Relaxed structures: amorphous Ta95Si5 oxide

A learned potential made each cell by melting and quenching, and DFT then relaxed it at 0 K.

A cell of the glass, with its volume free (O72SiTa28), relaxed in r2SCAN+rVV10:
101
Lattice="11.2208 0 0 0 11.2208 0 0 0 11.2208" pbc="T T T"
O 6.562 0.168 0.073
O 6.48 3.029 0.103
Ta 5.473 4.818 0.084
Ta 10.447 1.686 0.159
O 4.822 9.137 0.18
Ta 0.829 7.696 0.256
O 0.459 9.567 0.483
O 3.976 3.8 0.642
O 8.808 5.891 0.653
O 8.033 8.911 0.652
O 9.744 0.104 0.953
O 0.991 2.104 1.013
Ta 9.842 9.439 1.116
Ta 10.313 4.826 1.211
Ta 2.194 3.515 1.279
O 1.049 4.961 1.484
O 2.202 7.575 1.516
Ta 5.665 10.444 1.492
O 9.621 2.96 1.656
O 6.111 5.132 1.834
O 10.735 7.664 1.908
O 4.616 7.296 2.357
O 5.32 0.802 2.507
O 3.966 9.957 2.464
O 6.965 9.881 2.659
Si 5.534 6.137 2.962
Ta 3.162 8.428 3.026
O 2.551 3.24 3.075
O 10.305 4.727 3.092
O 9.678 9.699 3.085
O 8.537 1.325 3.318
O 1.401 9.139 3.498
Ta 9.539 2.978 3.721
O 6.751 6.715 3.845
O 0.076 2.234 3.896
O 4.56 5.229 3.902
Ta 11.004 8.177 3.855
O 9.316 7.156 3.999
Ta 8.178 10.863 3.951
O 8.12 4.215 4.123
O 3.074 0.96 4.33
Ta 4.991 1.055 4.431
O 0.891 6.754 4.5
O 5.581 2.776 4.584
Ta 1.794 2.358 4.761
O 3.848 8.162 4.813
O 6.509 11.161 4.805
Ta 8.198 5.97 4.859
O 1.228 4.172 5.381
Ta 4.758 4.359 5.546
O 9.132 10.735 5.517
O 10.657 8.722 5.646
O 9.292 2.5 5.722
O 9.961 5.397 5.861
O 3.388 3.096 5.987
O 6.546 5.061 5.958
Ta 0.522 5.683 6.031
O 1.126 1.639 6.333
O 3.841 5.88 6.396
O 4.684 0.803 6.461
O 7.9 6.916 6.564
O 5.78 8.852 6.597
Ta 4.13 7.717 6.671
O 2.226 8.078 6.82
Ta 10.258 9.989 7
O 0.956 10.521 7.016
O 5.361 3.714 7.461
Ta 9.218 2.381 7.557
O 10.218 0.638 7.732
Ta 4.336 2.098 7.717
Ta 7.174 8.286 7.718
O 8.56 9.526 7.808
O 8.533 4.188 7.906
Ta 6.959 5.213 7.921
O 0.863 5.694 7.93
O 5.626 6.807 8.079
Ta 1.062 0.971 8.185
O 7.583 1.695 8.195
O 11.006 3.046 8.283
O 2.585 2.13 8.394
O 11.069 8.8 8.362
Ta 1.742 9.088 8.376
O 3.894 8.555 8.557
O 8.086 6.673 8.944
O 2.225 10.814 9.008
O 5.2 1.537 9.278
Ta 0.463 4.534 9.436
O 6.672 8.68 9.546
O 6.314 4.639 9.557
O 1.86 7.966 9.939
O 0.243 1.056 9.954
Ta 4.929 7.822 10.085
Ta 6.918 1.663 10.183
O 8.835 1.78 10.329
O 1.912 3.948 10.279
O 4.152 6.137 10.541
O 0.033 5.978 10.733
O 10.46 3.687 10.785
Ta 8.202 7.327 10.765
O 10.001 8.12 10.75
O 6.374 6.74 11.119

A cell of the glass, with its volume free (O72SiTa28), relaxed in r2SCAN+rVV10:
101
Lattice="11.3047 0 0 0 11.3047 0 0 0 11.3047" pbc="T T T"
O 2.446 1.911 0.206
O 10.036 0.738 0.348
O 7.242 1.991 0.293
O 7.584 5.915 0.294
Ta 0.463 1.862 0.361
O 5.084 6.159 0.749
Ta 9.369 10.422 0.834
O 7.24 10.533 0.901
O 11.201 6.192 0.993
O 1.908 8.11 0.957
O 2.966 4.501 1.413
O 4.47 9.674 1.367
O 11.059 9.751 1.388
Ta 6.096 2.535 1.694
O 10.741 2.861 1.654
Ta 0.149 7.932 1.725
O 9.307 7.933 1.654
O 1.046 0.712 1.82
Ta 8.243 6.44 1.943
O 5.389 0.909 2.206
Ta 4.192 5.462 2.342
O 5.679 4.248 2.492
O 9.259 5.054 2.619
O 3.791 7.326 2.714
O 8.882 10.769 2.72
O 7.546 2.048 2.82
O 6.819 6.998 3.047
Ta 7.143 0.122 3.061
Ta 10.691 3.827 3.228
Ta 4.266 9.115 3.236
O 5.985 9.874 3.399
Ta 1.695 0.639 3.54
O 0.907 4.821 3.49
O 0.13 7.809 3.546
O 2.869 10.342 3.632
O 3.015 1.969 3.765
O 0.668 2.4 4.014
O 3.531 4.818 4.092
Ta 2.182 3.605 4.632
O 0.305 11.176 4.594
O 9.642 3.24 4.709
O 7.249 5.18 4.833
O 7.207 0.391 4.876
O 4.819 8.101 4.863
Ta 6.3 6.921 5
O 9.782 5.962 5.226
Ta 10.87 7.435 5.426
O 1.417 7.077 5.656
O 10.131 9.166 5.687
Ta 8.514 4.244 5.799
O 7.458 8 5.948
O 1.054 4.404 6.058
O 2.981 2.759 6.192
Ta 10.744 10.884 6.286
O 7.512 2.778 6.359
O 5.526 6.013 6.433
O 9.264 0.573 6.568
Ta 7.144 0.866 6.737
O 5.253 1.13 6.76
O 0.976 0.461 7.046
O 3.27 5.296 7.12
Ta 1.47 5.855 7.169
O 6.958 10.299 7.178
O 10.995 7.272 7.415
Si 7.128 8.742 7.399
O 9.086 4.706 7.57
Ta 3.821 2.081 7.693
Ta 4.402 6.661 7.865
O 5.723 8.139 7.995
O 11.129 9.902 8.135
O 8.496 8.462 8.216
O 2.664 7.415 8.311
O 3.111 0.528 8.496
O 5.273 2.858 8.606
O 7.502 1.141 8.661
O 0.57 5.156 8.665
Ta 1.375 11.102 8.821
Ta 10.193 8.306 9.024
O 2.882 3.23 9.072
O 7.194 6.263 9.132
Ta 8.572 4.967 9.351
O 4.727 5.769 9.435
O 7.363 3.653 9.738
O 9.737 6.564 9.822
O 2.047 9.661 9.836
O 0.521 1.019 9.895
Ta 6.391 1.993 9.881
O 0.502 7.62 10.049
O 5.452 0.197 10.282
Ta 2.462 7.811 10.434
O 9.945 4.241 10.495
Ta 0.138 5.49 10.489
O 4.394 8.25 10.451
O 9.602 9.428 10.476
O 2.252 5.863 10.615
Ta 6.022 6.796 10.558
O 6.835 8.498 10.793
Ta 3.016 3.588 10.897
O 0.958 3.712 11.054
O 4.875 3.006 11.297
Ta 5.661 9.943 11.274

A cell of the glass, with its volume free (O72SiTa28), relaxed in r2SCAN+rVV10:
101
Lattice="11.304 0 0 0 11.304 0 0 0 11.304" pbc="T T T"
O 0.456 0.77 0.36
O 5.398 0.123 0.499
O 5.95 8.584 0.546
Ta 4.261 9.794 0.598
O 10.018 5.869 0.703
Ta 1.198 2.416 0.933
O 4.68 5.166 1.014
O 0.569 9.123 0.959
O 8.725 1.141 1.05
O 8.22 9.818 1.278
O 10.796 3.075 1.536
O 3.207 8.564 1.577
O 4.322 2.447 1.842
O 7.905 7.145 1.787
O 3.369 11.071 1.997
O 2.181 4.184 2.141
O 1.314 6.817 2.27
Si 0.56 8.272 2.322
Ta 6.935 8.832 2.28
Ta 9.351 2.236 2.356
O 8.605 4.077 2.461
Ta 9.398 6.186 2.502
O 1.758 1.72 2.592
Ta 4.171 4.254 2.572
O 5.185 9.619 2.623
O 10.34 7.82 2.769
Ta 3.515 1.174 3.304
O 10.811 5.214 3.423
O 1.329 9.163 3.444
Ta 3.224 9.454 3.368
O 5.92 4.2 3.461
Ta 1.361 5.396 3.508
O 7.763 1.997 3.637
O 10.496 1.373 3.689
O 7.538 10.131 3.687
O 5.377 1.082 3.775
O 3.506 5.568 3.843
O 6.526 7.7 3.86
Ta 7.605 3.852 4.201
O 8.266 5.794 4.199
O 3.48 2.941 4.287
O 3.13 11.032 4.491
Ta 6.83 0.221 4.636
O 3.762 8.203 4.628
O 1.016 3.686 5.024
O 9.486 3.384 5.142
O 1.532 6.461 5.074
Ta 10.947 2.261 5.281
Ta 7.087 6.845 5.402
Ta 3.416 6.658 5.711
O 8.139 0.768 5.842
O 8.171 8.375 5.819
O 1.541 1.415 5.855
O 7.03 4.368 5.952
O 5.638 10.902 5.99
Ta 2.704 3.1 6.074
O 5.338 6.575 6.053
O 3.242 4.827 6.482
O 4.292 2.12 6.698
O 10.62 1.08 6.814
O 0.782 9.538 6.88
O 8.043 6.342 7.193
O 2.722 7.569 7.208
Ta 1.143 -0.001 7.268
O 3.04 11.066 7.432
Ta 4.798 0.536 7.5
O 8.623 2.816 7.662
Ta 8.594 8.403 7.674
Ta 8.551 0.865 7.796
Ta 7.804 4.486 7.779
O 10.382 7.669 7.772
O 9.018 10.208 7.776
O 1.769 3.088 7.888
O 6.703 0.752 8.03
Ta 0.96 7.858 8.003
O 6.642 8.624 7.964
O 1.082 5.979 8.668
O 6.282 4.401 8.76
O 0.783 0.093 9.057
O 9.116 4.995 9.204
O 4.492 1.08 9.321
Ta 1.812 4.369 9.262
O 1.161 8.734 9.562
O 8.938 0.965 9.651
O 8.274 7.678 9.74
O 3.59 4.676 9.755
Ta 6.159 8.569 9.78
O 5.507 6.747 9.892
O 4.522 9.396 9.918
O 7.245 10.158 10.117
Ta 5.365 4.971 10.495
O 10.164 10.016 10.544
Ta 8.722 6.071 10.643
O 0.854 3.827 10.72
Ta 0.832 10.356 10.8
O 5.733 3.055 10.896
O 2.679 10.564 11.006
Ta 8.663 10.92 11.048
Ta 4.57 1.654 11.109
O 2.755 2.205 11.116
O 7.226 5.235 11.228
